Relaxed structures: P63mc GaN(10-10) on I41/amd GdVO4(110)

2 cells of GaN(10-10) on 1 of GdVO4(110), with [1-213] along [1-1-1]; the film is strained by −0.8% and −2.3% in the plane and +1.0% along its normal. The learned potential PET-MAD placed the film on the substrate, for up to three pairs of terminations. DFT then relaxed up to 6 Å on each side of the interface, with the rest of the substrate held and the rest of the film rigid, and the same atoms of each slab alone.

The strained slab of P63mc GaN(10-10) alone (28 Ga and 28 N atoms), relaxed in r2SCAN+rVV10:
56
Lattice="5.9665 0 0 -2.6229 5.3591 0 0 0 30.72" pbc="T T F"
N 0.442 0.029 6.55
N 2.114 2.709 6.55
Ga 3.629 1.764 6.814
Ga -0.666 4.443 6.814
Ga 0.792 1.672 7.393
Ga 2.464 4.352 7.393
N 3.457 0.01 7.488
N -0.838 2.689 7.488
N 1.285 1.365 9.323
N 2.957 4.044 9.323
Ga 2.912 0.35 9.376
Ga -1.383 3.029 9.376
Ga -0.047 0.334 10.249
Ga 1.625 3.014 10.249
N 4.279 1.358 10.27
N -0.016 4.037 10.27
N 0.453 0.024 12.105
Ga 3.761 1.679 12.11
N 2.125 2.703 12.105
Ga -0.533 4.359 12.11
Ga 0.779 1.681 13.046
Ga 2.45 4.36 13.046
N 3.435 0.023 13.051
N -0.86 2.702 13.051
Ga 2.926 0.34 14.894
N 1.289 1.363 14.888
Ga -1.369 3.019 14.894
N 2.961 4.043 14.888
Ga -0.057 0.341 15.829
N 4.271 1.363 15.834
Ga 1.614 3.021 15.829
N -0.024 4.042 15.834
N 0.453 0.024 17.672
Ga 3.761 1.679 17.677
N 2.125 2.703 17.672
Ga -0.533 4.359 17.677
N 3.435 0.023 18.617
Ga 0.779 1.681 18.612
N -0.86 2.702 18.617
Ga 2.45 4.36 18.612
Ga 2.935 0.337 20.469
N 1.294 1.359 20.453
Ga -1.36 3.016 20.469
N 2.966 4.039 20.453
Ga -0.073 0.352 21.342
Ga 1.599 3.032 21.342
N 4.265 1.368 21.402
N -0.03 4.048 21.402
N 0.469 0.014 23.233
N 2.141 2.693 23.233
Ga 3.77 1.677 23.322
Ga -0.525 4.357 23.322
Ga 0.637 1.77 23.892
Ga 2.309 4.45 23.892
N 3.418 0.034 24.176
N -0.876 2.714 24.176
